Relaxed structures from a DFT study of these cases:
- an O vacancy with added NH near the interface of HfO2/SiO2 on Si0.75Ge0.25(001) strained to Si
- an O vacancy near the interface of HfO2/SiO2 on Si0.75Ge0.25(001) strained to Si

They can include metastable forms and reference structures, such as a clean host or a free molecule. Learned potentials proposed many of the starting structures, and made any amorphous part.

A periodic cell (Ge22H5Hf33NO129Si100, charge -2), relaxed in r2SCAN:
290
Lattice="10.8885 0 0 0 10.8885 0 1.0626 -0.3853 38.1647" pbc="T T T"
O 2.845 2.77 0.072
O 8.316 8.134 0.122
Si 4.049 3.869 0.241
Si 9.477 9.274 0.222
Si 1.6 1.752 0.345
Si 2.003 7.066 0.314
Si 4.078 9.391 0.308
Si 7.208 6.984 0.424
Si 7.503 1.806 0.514
Si 9.142 3.567 0.515
Si 0.247 8.141 1.515
Ge 2.83 0.06 1.56
Si 5.676 2.78 1.622
Si 8.518 0.054 1.651
Si 3.073 5.512 1.653
Ge 5.595 8.182 1.655
Ge 0.074 2.753 1.784
Ge 8.303 5.392 1.753
Si 4.3 1.379 2.956
Ge 1.564 4.214 3.018
Si 9.814 6.789 2.978
Si 1.523 9.522 2.988
Ge 7.029 9.617 2.995
Si 4.339 6.805 3.131
Si 9.773 1.288 3.194
Si 6.913 4.092 3.154
Si 5.615 0.047 4.386
Ge 2.939 2.733 4.373
Si 8.35 2.711 4.428
Si 0.203 5.511 4.447
Si 2.917 8.2 4.378
Ge 8.412 8.155 4.365
Si 5.65 5.476 4.526
Si 0.266 10.84 4.479
Si 1.592 1.362 5.817
Si 6.981 1.371 5.764
Si 4.266 4.105 5.801
Si 9.736 4.095 5.787
Si 7.043 6.827 5.838
Si 1.571 6.856 5.767
Si 9.754 9.517 5.79
Si 4.289 9.552 5.779
Ge 8.363 0.003 7.136
Si 2.973 0.045 7.168
Si 0.21 2.729 7.155
Ge 5.616 2.714 7.152
Ge 2.91 5.481 7.164
Si 8.416 5.475 7.168
Ge 11.077 8.146 7.181
Si 5.659 8.193 7.164
Si 9.745 1.366 8.526
Si 1.543 4.101 8.548
Ge 7.005 4.124 8.542
Si 4.324 6.816 8.546
Si 4.3 1.364 8.595
Si 9.73 6.792 8.602
Si 7.011 9.535 8.56
Ge 1.583 9.568 8.552
Si 5.695 0.021 9.93
Si 11.042 0.004 9.903
Ge 8.367 2.694 9.94
Si 2.954 2.79 9.892
Si 11.097 5.441 9.942
Si 5.634 5.469 9.935
Si 8.371 8.184 9.93
Ge 2.977 8.167 9.958
Si 1.56 1.391 11.13
Si 4.315 4.111 11.349
Si 9.712 4.102 11.284
Si 1.561 6.797 11.322
Si 6.991 6.828 11.274
Si 4.391 9.55 11.299
Si 9.703 9.546 11.343
Si 7.008 1.339 11.388
Ge 2.967 0.1 12.499
Ge 11.062 2.645 12.544
Si 5.664 2.728 12.745
Si 2.981 5.528 12.686
Ge 8.336 5.47 12.67
Si 11.095 8.174 12.669
Si 8.347 -0.023 12.776
Ge 5.701 8.172 12.753
Ge 1.575 4.063 13.876
Si 1.654 9.581 13.868
Si 4.298 1.323 14.069
Si 9.775 1.301 14.069
Si 6.988 4.105 14.143
Si 9.741 6.831 14.066
Si 4.245 6.885 14.18
Ge 7.075 9.515 14.34
Si 2.647 2.49 15.222
Si 10.92 5.196 15.215
Si 0.558 0.154 15.297
Si 8.712 2.965 15.302
Si 3.282 8.757 15.33
Si 5.075 10.4 15.372
Si 5.827 5.724 15.46
Si 8.296 7.836 15.637
O 1.573 1.364 15.735
O 9.827 4.083 15.803
N 7.046 6.755 16.119
H 0.793 5.811 16.325
O 8.148 2.204 16.644
O 3.052 3.277 16.59
O 11.228 10.231 16.722
H 5.306 -0.064 16.786
O 2.517 8.637 16.822
O 5.058 5.303 16.856
H 6.836 6.921 17.1
O 8.994 8.139 17.119
Si 1.323 9.345 17.681
Si 2.565 3.35 18.125
O 6.427 3.479 18.101
Si 7.842 2.689 18.152
O 1.041 3.943 18.235
O 10.037 5.909 18.158
Si 5.272 4.594 18.279
Si 9.838 7.507 18.357
O 11.287 8.223 18.402
O 9.193 3.47 18.646
O 2.667 1.877 18.755
O 3.786 4.192 18.822
Si 10.48 4.478 18.799
O 2.004 10.235 18.854
O 7.487 1.444 19.098
O 5.928 5.552 19.424
Si 2.075 0.727 19.702
O 9.032 7.739 19.781
O 0.561 1.223 20.054
O 6.659 10.038 20.129
Si 7.535 0.508 20.4
O 10.705 4.715 20.374
O 9.126 0.207 20.606
Si 6.374 5.17 20.944
O 2.93 0.564 21.056
Si 10.381 0.997 21.219
O 7.817 4.51 21.221
Si 9.198 7.972 21.381
Hf 5.985 8.781 21.474
O 5.27 4.144 21.583
O 6.375 6.64 21.65
O 7.077 1.186 21.785
O 3.239 5.735 21.839
O 10.366 8.929 21.761
O 10.02 2.391 22.045
Hf 9.704 4.437 21.986
O 4.127 8.208 22.003
O 9.313 6.555 22.226
O 7.854 8.545 22.201
O 2.844 3.125 22.334
O 1.536 7.671 22.325
Si 3.884 4.345 22.36
O 11.025 0.257 22.511
Si 3.006 7.171 22.531
O 5.403 10.247 22.73
Hf 3.155 1.025 22.977
O 11.276 4.785 23.303
Hf 0.688 9.218 23.297
O 2.579 9.934 23.446
Hf 7.572 6.622 23.482
Hf 6.597 0.83 23.686
O 4.938 1.951 23.713
O 1.568 1.796 23.898
O 3.842 4.574 24.021
O 6.452 5 23.978
Hf 10.423 1.524 24.123
O 8.842 4.853 24.104
O 8.402 1.98 24.152
O 3.344 7.198 24.204
O 5.872 7.608 24.176
Hf 1.839 3.803 24.339
Hf 4.427 9.197 24.297
O 11.446 7.816 24.828
Hf 10.419 6.015 24.888
O 8.717 7.442 24.935
O 10.631 10.59 24.906
Hf 5.028 5.924 25.145
O 6.202 10.135 25.058
O 3.706 0.331 25.194
Hf 7.477 3.592 25.168
O 10.98 3.063 25.422
O 1.37 5.473 25.617
O 6.572 1.668 25.697
Hf 4.51 2.2 25.834
O 2.682 3.015 26.087
O 5.574 4.019 26.108
Hf 2.139 7.309 26.179
O 3.704 8.755 26.196
O 6.683 6.283 26.476
O 3.745 6.019 26.672
O 8.58 9.774 26.681
O 9.784 5.995 26.764
Hf 6.761 -0.244 26.924
Hf 8.284 7.6 26.933
O 1.441 0.77 27.025
O 1.267 9.115 27.032
Hf 10.498 10.409 26.956
O 7.985 3.759 27.056
Hf 3.021 10.476 27.055
O 9.913 1.447 27.198
Hf 0.926 2.708 27.32
O 4.711 0.894 27.501
O 6.508 8.792 27.725
Hf 6.495 4.919 28.041
O 1.922 6.894 28.234
O 9.964 7.953 28.169
O 7.263 1.133 28.353
O 10.373 3.915 28.363
Hf 8.859 2.495 28.529
O 2.215 3.796 28.493
O 4.873 3.719 28.654
Hf 3.377 5.464 28.66
O 8.013 6.174 28.7
Hf 9.944 5.858 28.897
O 5.214 6.402 29.006
O 2.751 9.717 29.029
O 10.603 10.332 29.044
Hf 0.823 8.512 29.137
Hf 5.577 1.889 29.324
O 0.909 1.868 29.519
Hf 5.762 8.328 29.546
O 7.281 3.474 29.551
O 5.4 10.48 29.805
O 3.715 1.505 30.039
O 11.044 6.942 30.275
O 9.26 1.881 30.43
Hf 2.347 2.969 30.361
O 2.886 5.121 30.549
O 7.374 8.201 30.537
Hf 10.885 0.491 30.746
Hf 3.599 10.361 30.671
O 9.522 4.66 30.902
O 4.396 8.471 31.052
O 0.904 9.36 31.053
O 5.836 2.508 31.386
Hf 7.908 3.24 31.541
O 1.94 0.854 31.759
O 1.042 3.682 31.817
Si 10.56 4.496 32.119
Si 7.699 8.405 32.104
O 3.491 3.379 32.231
O 7.064 4.93 32.231
Hf 11.151 7.867 32.305
O 9.867 0.1 32.441
O 2.378 7.21 32.423
O 9.159 7.845 32.373
O 7.45 9.954 32.474
Hf 2.496 5.18 32.62
Si 4.826 2.601 32.668
O 7.788 1.708 32.785
O 11.22 5.809 32.78
O 6.49 7.591 32.923
O 3.203 9.836 32.86
O 4.256 1.114 33.034
Si 8.393 0.251 33.084
Si 2.742 0.475 33.146
O 4.716 5.942 33.099
Hf 4.041 7.949 33.119
O 9.747 3.581 33.223
Si 6.365 5.936 33.251
O 5.431 3.316 34.005
O 11.182 8.72 34.096
O 1.918 0.78 34.464
O 2.434 5.189 34.582
O 8.249 0.065 34.707
O 7.176 5.833 34.663
Si 9.969 3.429 34.886
O 3.405 7.602 34.976
O 11.498 2.879 35.215
O 8.776 2.5 35.419
O 9.627 4.91 35.423
O 9.247 7.463 35.398
O 3.478 2.541 35.477
Si 5.105 2.797 35.538
Si 10.746 8.133 35.531
Si 1.948 1.956 35.595
Si 8.477 6.055 35.628
Si 2.431 6.439 35.609
Si 7.794 1.234 35.728
O 6.182 1.56 35.665
O 11.808 6.963 35.872
O 5.44 3.788 36.788
O 10.812 9.202 36.78
O 1.859 1.263 37.052
O 2.838 5.869 37.075
O 7.863 5.979 37.126
O 8.116 0.768 37.227
H 5.794 9.576 37.263
H 10.695 3.614 37.355
O 4.026 7.91 37.98

A periodic cell (Ge22H5Hf33NO129Si100), relaxed in r2SCAN:
290
Lattice="10.8885 0 0 0 10.8885 0 1.0626 -0.3853 38.1647" pbc="T T T"
O 2.808 2.767 0.083
O 8.271 8.14 0.128
Si 4.02 3.857 0.227
Si 9.446 9.266 0.203
Si 1.563 1.746 0.327
Si 1.963 7.052 0.295
Si 4.028 9.389 0.287
Si 7.173 6.977 0.399
Si 7.471 1.798 0.489
Si 9.105 3.57 0.49
Ge 2.785 0.055 1.55
Si 0.203 8.128 1.504
Si 8.477 0.045 1.638
Si 5.639 2.765 1.612
Si 3.031 5.501 1.64
Ge 5.547 8.172 1.628
Ge 8.261 5.387 1.739
Ge 10.917 2.747 1.763
Si 4.25 1.374 2.945
Ge 1.512 4.208 2.997
Si 9.761 6.788 2.969
Si 1.472 9.519 2.974
Ge 6.974 9.61 2.969
Si 6.869 4.089 3.139
Si 4.287 6.804 3.112
Si 9.722 1.292 3.178
Si 5.565 0.035 4.376
Ge 2.881 2.733 4.361
Si 8.297 2.709 4.431
Si 0.153 5.501 4.437
Si 2.861 8.197 4.373
Ge 8.35 8.156 4.354
Si 5.594 5.466 4.517
Si 0.206 10.838 4.475
Si 1.533 1.368 5.807
Si 6.924 1.363 5.758
Si 4.203 4.099 5.794
Si 9.68 4.094 5.784
Si 6.977 6.83 5.826
Si 1.512 6.851 5.758
Si 4.23 9.548 5.773
Si 9.685 9.517 5.782
Ge 8.296 -0.002 7.148
Si 2.908 0.043 7.17
Ge 5.554 2.705 7.154
Si 11.039 2.73 7.167
Ge 2.847 5.479 7.165
Si 8.339 5.466 7.166
Ge 11.009 8.14 7.176
Si 5.594 8.195 7.176
Si 9.673 1.37 8.535
Ge 6.937 4.112 8.548
Ge 1.507 9.569 8.543
Si 4.233 1.361 8.602
Si 1.48 4.108 8.555
Si 4.25 6.817 8.554
Si 9.638 6.798 8.592
Si 6.941 9.538 8.579
Si 10.969 -0.003 9.916
Si 2.893 2.799 9.905
Si 10.994 5.441 9.937
Si 5.57 5.465 9.948
Si 5.621 0.017 9.97
Ge 8.287 2.689 9.966
Ge 2.89 8.174 9.961
Si 8.285 8.177 9.956
Si 1.492 1.397 11.121
Si 9.624 4.105 11.304
Si 1.429 6.827 11.295
Si 6.911 6.818 11.308
Si 4.312 9.524 11.324
Si 6.926 1.35 11.435
Si 4.245 4.127 11.369
Si 9.609 9.55 11.362
Ge 2.898 0.109 12.492
Ge 10.991 2.643 12.544
Si 2.835 5.548 12.634
Ge 8.256 5.471 12.725
Si 10.992 8.191 12.704
Si 8.248 -0.047 12.833
Si 5.604 2.765 12.809
Ge 5.595 8.114 12.816
Ge 1.504 4.064 13.864
Si 1.544 9.64 13.859
Si 4.233 1.316 14.063
Si 9.712 1.299 14.068
Si 9.654 6.835 14.115
Si 6.967 4.096 14.244
Si 3.967 6.942 14.169
Ge 6.975 9.454 14.397
Si 2.603 2.503 15.207
Si 10.889 5.215 15.225
Si 0.488 0.207 15.32
Si 8.713 2.963 15.325
O 4.52 5.904 15.315
Si 3.148 8.831 15.327
Si 4.992 10.411 15.4
Si 8.21 7.784 15.743
O 1.511 1.411 15.757
O 9.814 4.095 15.818
Si 5.928 5.412 15.974
H 0.788 5.844 16.308
N 7.005 6.703 16.368
O 3.101 3.297 16.532
O 8.167 2.216 16.669
O 11.149 10.28 16.732
H 5.197 -0.036 16.811
O 2.417 8.667 16.814
O 8.994 8.153 17.159
H 6.932 6.916 17.36
Si 1.272 9.428 17.694
Si 2.669 3.461 18.08
Si 7.968 2.651 18.21
O 1.145 4.054 18.206
Si 5.487 4.615 18.178
O 10.096 5.956 18.193
O 6.527 3.378 18.33
Si 9.851 7.546 18.407
O 11.262 8.331 18.477
O 9.318 3.472 18.636
O 3.924 4.357 18.63
O 2.767 2.027 18.803
Si 10.574 4.519 18.807
O 2.03 10.372 18.767
O 7.715 1.343 19.089
O 6.073 5.61 19.356
Si 2.129 0.83 19.665
O 9.042 7.756 19.827
O 0.608 1.303 20.03
O 6.756 10.013 20.147
Si 7.644 0.471 20.429
O 10.794 4.724 20.386
O 9.223 0.167 20.712
Si 6.45 5.184 20.89
O 2.982 0.581 21.009
Si 10.481 1.012 21.23
O 7.885 4.516 21.203
Si 9.235 7.983 21.424
O 5.316 4.174 21.509
Hf 6.045 8.766 21.479
O 6.439 6.64 21.631
O 7.125 1.188 21.774
O 3.274 5.744 21.807
O 10.393 8.946 21.816
Hf 9.763 4.444 21.98
O 4.189 8.207 22.022
O 10.091 2.393 22.068
O 9.367 6.555 22.243
O 2.904 3.127 22.292
Si 3.937 4.354 22.31
O 1.59 7.689 22.31
O 7.892 8.545 22.253
O 11.199 0.285 22.49
Si 3.052 7.17 22.521
O 5.439 10.256 22.726
Hf 3.185 1.023 22.923
O 11.336 4.798 23.299
Hf 0.756 9.226 23.303
O 2.656 9.94 23.443
Hf 7.619 6.604 23.483
Hf 6.624 0.831 23.669
O 4.943 1.931 23.72
O 1.658 1.821 23.909
O 3.896 4.58 23.975
O 6.508 4.976 23.965
Hf 10.496 1.536 24.112
O 8.902 4.836 24.1
O 8.459 1.956 24.155
O 3.387 7.189 24.197
O 5.917 7.588 24.177
Hf 1.903 3.828 24.324
Hf 4.485 9.181 24.285
O 11.503 7.813 24.827
Hf 10.469 6.014 24.884
O 8.765 7.422 24.938
O 10.683 10.594 24.882
O 6.268 10.13 25.037
Hf 5.076 5.899 25.129
O 3.762 0.319 25.224
Hf 7.545 3.58 25.161
O 11.04 3.064 25.41
O 1.42 5.466 25.62
O 6.619 1.653 25.685
Hf 4.578 2.177 25.866
O 2.763 3.01 26.055
O 5.627 3.992 26.08
Hf 2.198 7.301 26.169
O 3.756 8.756 26.187
O 6.732 6.258 26.469
O 3.798 6.001 26.657
O 8.647 9.748 26.667
O 9.827 5.975 26.759
Hf 6.868 -0.26 26.901
Hf 8.336 7.564 26.932
Hf 10.563 10.408 26.94
O 1.496 0.764 27
O 1.32 9.107 27.025
O 8.031 3.739 27.056
Hf 3.059 10.459 27.063
O 9.959 1.438 27.181
Hf 0.975 2.703 27.307
O 4.726 0.885 27.509
O 6.53 8.809 27.709
Hf 6.541 4.899 28.035
O 1.984 6.889 28.225
O 10.009 7.923 28.172
O 7.298 1.117 28.338
O 10.422 3.897 28.354
Hf 8.909 2.478 28.529
O 2.27 3.773 28.474
O 4.934 3.661 28.605
Hf 3.416 5.45 28.647
O 8.054 6.154 28.693
Hf 9.986 5.836 28.903
O 5.256 6.377 28.996
O 2.801 9.707 29.027
O 10.648 10.317 29.021
Hf 0.864 8.493 29.133
Hf 5.624 1.866 29.35
O 0.944 1.849 29.498
Hf 5.787 8.317 29.536
O 7.324 3.448 29.55
O 5.439 10.476 29.816
O 3.753 1.497 30.045
O 11.097 6.917 30.267
O 9.299 1.863 30.425
Hf 2.374 2.951 30.353
O 2.928 5.096 30.532
O 7.4 8.183 30.516
Hf 10.918 0.471 30.736
Hf 3.638 10.354 30.677
O 9.552 4.652 30.883
O 4.429 8.459 31.043
O 0.928 9.345 31.041
O 5.864 2.495 31.389
Hf 7.943 3.227 31.543
O 1.963 0.842 31.748
O 1.066 3.675 31.801
Si 10.587 4.489 32.105
Si 7.722 8.383 32.086
O 3.509 3.362 32.224
O 7.082 4.911 32.217
Hf 11.173 7.854 32.296
O 9.894 0.075 32.427
O 2.402 7.199 32.409
O 9.182 7.818 32.352
O 7.476 9.931 32.458
Hf 2.524 5.169 32.606
Si 4.843 2.586 32.663
O 7.816 1.686 32.773
O 11.243 5.798 32.775
O 6.509 7.571 32.901
O 3.222 9.822 32.853
O 4.274 1.1 33.031
Si 8.419 0.227 33.069
Si 2.759 0.461 33.139
O 4.728 5.926 33.082
Hf 4.062 7.935 33.111
O 9.757 3.573 33.2
Si 6.377 5.918 33.23
O 5.439 3.308 34.001
O 11.191 8.709 34.087
O 1.924 0.766 34.451
O 2.442 5.172 34.569
O 7.179 5.815 34.648
O 8.262 0.046 34.693
Si 9.971 3.417 34.864
O 3.418 7.582 34.968
O 11.498 2.869 35.201
O 8.778 2.489 35.4
O 9.631 4.896 35.408
O 9.25 7.449 35.39
O 3.479 2.523 35.474
Si 5.105 2.78 35.525
Si 10.748 8.12 35.515
Si 1.945 1.946 35.575
Si 8.48 6.04 35.607
Si 2.435 6.423 35.59
Si 7.796 1.221 35.7
O 6.183 1.547 35.652
O 11.815 6.957 35.867
O 5.428 3.767 36.786
O 10.796 9.187 36.772
O 1.836 1.255 37.036
O 2.828 5.846 37.063
O 7.857 5.962 37.105
O 8.108 0.758 37.206
H 5.742 9.581 37.246
H 10.665 3.619 37.336
O 3.97 7.912 37.976

A periodic cell (Ge22H5Hf33NO129Si100), relaxed in r2SCAN:
290
Lattice="10.8885 0 0 0 10.8885 0 1.0626 -0.3853 38.1647" pbc="T T T"
O 2.865 2.802 0.082
O 8.334 8.169 0.126
Si 4.073 3.898 0.22
Si 9.5 9.305 0.196
Si 1.619 1.782 0.334
Si 2.025 7.095 0.295
Si 4.097 9.424 0.277
Si 7.23 7.013 0.403
Si 7.528 1.837 0.492
Si 9.173 3.606 0.483
Ge 2.861 0.095 1.543
Si 0.273 8.182 1.5
Si 8.547 0.089 1.639
Si 5.707 2.82 1.613
Si 3.102 5.547 1.639
Ge 5.617 8.221 1.63
Ge 8.341 5.428 1.729
Ge 0.097 2.795 1.768
Si 4.327 1.417 2.941
Ge 1.59 4.252 2.999
Si 9.842 6.83 2.962
Si 1.552 9.567 2.972
Ge 7.05 9.652 2.972
Si 6.954 4.14 3.137
Si 4.365 6.85 3.113
Si 9.798 1.336 3.179
Ge 8.436 8.2 4.349
Si 5.65 0.087 4.378
Ge 2.968 2.781 4.362
Si 8.382 2.761 4.432
Si 0.239 5.553 4.438
Si 2.946 8.25 4.373
Si 0.296 0.004 4.473
Si 5.693 5.527 4.515
Si 1.625 1.417 5.814
Si 7.015 1.414 5.758
Si 9.774 4.143 5.787
Si 4.309 4.151 5.778
Si 1.605 6.902 5.758
Si 7.074 6.887 5.84
Si 4.318 9.601 5.778
Si 9.776 9.563 5.768
Ge 8.402 0.05 7.134
Ge 2.971 5.54 7.148
Si 3.003 0.097 7.183
Si 0.255 2.787 7.175
Ge 5.65 2.761 7.151
Si 8.441 5.515 7.178
Ge 0.213 8.197 7.168
Si 5.699 8.269 7.188
Si 9.782 1.405 8.531
Si 1.621 4.168 8.535
Ge 1.599 9.613 8.545
Si 4.331 1.43 8.61
Ge 7.041 4.149 8.555
Si 4.369 6.872 8.553
Si 9.746 6.858 8.595
Si 7.042 9.634 8.59
Si 11.084 0.05 9.932
Si 3.006 2.867 9.927
Si 11.163 5.514 9.9
Si 8.383 8.254 9.943
Si 5.737 0.136 9.999
Ge 8.392 2.706 9.963
Si 5.684 5.512 9.954
Ge 3.006 8.233 9.951
Si 1.62 1.447 11.142
Si 9.82 4.115 11.191
Si 1.587 6.873 11.31
Si 7.034 6.876 11.29
Si 4.414 9.611 11.293
Si 4.375 4.185 11.406
Si 9.703 9.606 11.365
Si 7.029 1.463 11.532
Ge 3.061 0.207 12.526
Ge 11.095 2.682 12.549
Ge 8.537 5.532 12.542
Si 2.958 5.567 12.689
Si 11.144 8.265 12.668
Ge 5.654 8.179 12.753
Si 8.317 -0.041 12.873
Si 5.771 2.984 12.962
Si 1.628 9.748 13.834
Ge 1.637 4.056 13.895
Si 9.895 6.817 14.03
Si 4.407 1.397 14.14
Si 9.741 1.387 14.058
Si 4.084 7.006 14.178
Si 7.313 4.512 14.273
Ge 7.026 9.368 14.397
Si 0.51 0.27 15.286
Si 2.701 2.498 15.267
Si 11.049 5.206 15.275
N 7.064 5.973 15.318
Si 3.154 8.886 15.33
Si 8.794 3.064 15.37
Si 5.08 10.402 15.432
Si 8.148 7.397 15.467
O 1.581 1.411 15.756
O 9.991 4.081 15.9
Si 5.506 6.429 15.911
H 0.911 5.867 16.366
O 8.171 2.25 16.647
O 3.086 3.284 16.634
H 5.74 7.737 16.599
O 11.093 10.318 16.666
H 5.325 -0.092 16.85
O 2.347 8.684 16.783
O 4.902 5.434 17.035
O 8.598 7.633 17.053
Si 1.11 9.351 17.626
O 6.444 3.564 18.027
Si 7.813 2.7 18.161
Si 2.577 3.253 18.169
O 10.056 5.788 18.188
O 10.977 8.226 18.177
O 1.057 3.849 18.283
Si 9.631 7.34 18.289
Si 5.236 4.589 18.358
O 2.633 1.734 18.697
O 9.193 3.383 18.718
Si 10.497 4.376 18.848
O 3.804 4.038 18.917
O 1.757 10.151 18.881
O 7.36 1.464 19.082
O 5.884 5.518 19.513
Si 1.972 0.656 19.688
O 8.914 7.636 19.75
O 11.399 1.266 20.075
O 6.609 10.036 20.126
Si 7.462 0.522 20.384
O 10.724 4.647 20.415
O 9.061 0.243 20.567
O 2.846 0.482 21.034
Si 6.353 5.134 21.014
Si 10.318 0.998 21.219
O 7.8 4.479 21.258
Si 9.159 7.929 21.338
Hf 5.967 8.758 21.463
O 5.265 4.089 21.645
O 6.35 6.614 21.699
O 10.353 8.879 21.66
O 7.012 1.187 21.78
O 3.236 5.702 21.827
Hf 9.684 4.418 22.006
O 4.117 8.184 22.043
O 9.976 2.372 22.082
O 9.284 6.536 22.226
O 7.835 8.534 22.183
O 2.813 3.088 22.329
O 1.521 7.634 22.3
Si 3.855 4.307 22.368
O 10.941 0.212 22.497
Si 2.987 7.131 22.528
O 5.359 10.231 22.724
Hf 3.096 0.977 22.938
Hf 11.531 9.171 23.249
O 11.26 4.778 23.315
O 2.528 9.9 23.441
Hf 7.557 6.606 23.5
Hf 6.538 0.816 23.676
O 4.858 1.91 23.73
O 1.535 1.757 23.875
O 3.8 4.545 24.024
O 6.441 4.975 23.985
Hf 10.386 1.482 24.128
O 8.828 4.831 24.121
O 8.363 1.939 24.162
O 3.317 7.157 24.203
O 5.851 7.582 24.209
Hf 1.8 3.774 24.334
Hf 4.402 9.149 24.275
O 11.433 7.782 24.803
Hf 10.4 5.992 24.901
O 8.706 7.425 24.95
O 10.597 10.545 24.897
O 6.178 10.118 25.041
Hf 5.007 5.884 25.145
O 3.668 0.295 25.197
Hf 7.465 3.568 25.174
O 10.963 3.025 25.418
O 1.347 5.435 25.634
O 6.539 1.637 25.694
Hf 4.503 2.16 25.86
O 2.675 2.96 26.058
O 5.55 3.972 26.092
Hf 2.123 7.277 26.163
O 3.68 8.733 26.178
O 6.67 6.236 26.484
O 3.729 5.99 26.669
O 8.56 9.738 26.68
O 9.758 5.963 26.775
Hf 8.265 7.557 26.944
Hf 10.484 10.375 26.949
Hf 6.775 10.613 26.907
O 1.416 0.734 27.009
O 1.247 9.079 27.02
Hf 2.983 10.436 27.048
O 7.963 3.723 27.063
O 9.888 1.411 27.189
Hf 0.908 2.676 27.321
O 4.653 0.855 27.496
O 6.455 8.785 27.71
Hf 6.481 4.886 28.056
O 1.91 6.868 28.226
O 9.943 7.923 28.172
O 7.228 1.104 28.34
O 10.357 3.879 28.359
Hf 8.844 2.459 28.531
O 2.213 3.761 28.477
O 4.876 3.644 28.626
Hf 3.351 5.443 28.653
O 7.995 6.145 28.712
Hf 9.928 5.824 28.909
O 5.197 6.362 29.008
O 2.745 9.685 29.012
O 10.593 10.303 29.037
Hf 11.698 8.482 29.131
Hf 5.568 1.849 29.362
O 0.902 1.838 29.507
Hf 5.741 8.304 29.547
O 7.276 3.442 29.56
O 5.376 10.458 29.813
O 3.701 1.478 30.053
O 11.039 6.915 30.27
O 9.252 1.849 30.427
Hf 2.334 2.945 30.36
O 2.873 5.089 30.54
O 7.363 8.199 30.522
Hf 10.877 0.463 30.742
Hf 3.568 10.331 30.67
O 9.521 4.638 30.893
O 4.374 8.444 31.042
O 0.915 9.336 31.04
O 5.833 2.474 31.393
Hf 7.909 3.219 31.549
O 1.927 0.834 31.764
O 1.037 3.66 31.817
Si 10.559 4.48 32.113
Si 7.695 8.39 32.092
O 3.489 3.361 32.226
O 7.058 4.907 32.228
Hf 11.15 7.846 32.296
O 9.864 0.072 32.438
O 2.377 7.188 32.419
O 9.156 7.828 32.356
O 7.445 9.934 32.48
Hf 2.497 5.161 32.622
Si 4.818 2.579 32.671
O 7.792 1.688 32.791
O 11.218 5.791 32.776
O 6.483 7.571 32.903
O 3.196 9.818 32.856
O 4.246 1.099 33.05
Si 8.393 0.229 33.087
O 4.711 5.923 33.101
Hf 4.04 7.931 33.113
Si 2.734 0.457 33.15
O 9.738 3.569 33.215
Si 6.362 5.919 33.244
O 5.435 3.304 33.998
O 11.193 8.708 34.082
O 1.919 0.769 34.473
O 2.424 5.182 34.586
O 8.252 0.054 34.713
O 7.181 5.83 34.655
Si 9.969 3.426 34.876
O 3.404 7.597 34.971
O 11.499 2.876 35.209
O 8.778 2.5 35.419
O 9.632 4.908 35.414
O 9.255 7.467 35.392
O 3.482 2.543 35.48
Si 5.11 2.795 35.53
Si 10.754 8.135 35.518
Si 1.951 1.958 35.587
Si 8.485 6.057 35.611
Si 2.429 6.438 35.603
Si 7.798 1.233 35.721
O 6.185 1.56 35.674
O 11.811 6.969 35.887
O 5.453 3.802 36.771
O 10.823 9.221 36.758
O 1.867 1.281 37.056
O 2.852 5.881 37.075
O 7.88 5.995 37.118
O 8.126 0.779 37.228
H 5.811 9.612 37.234
H 10.737 3.656 37.331
O 4.046 7.94 37.964
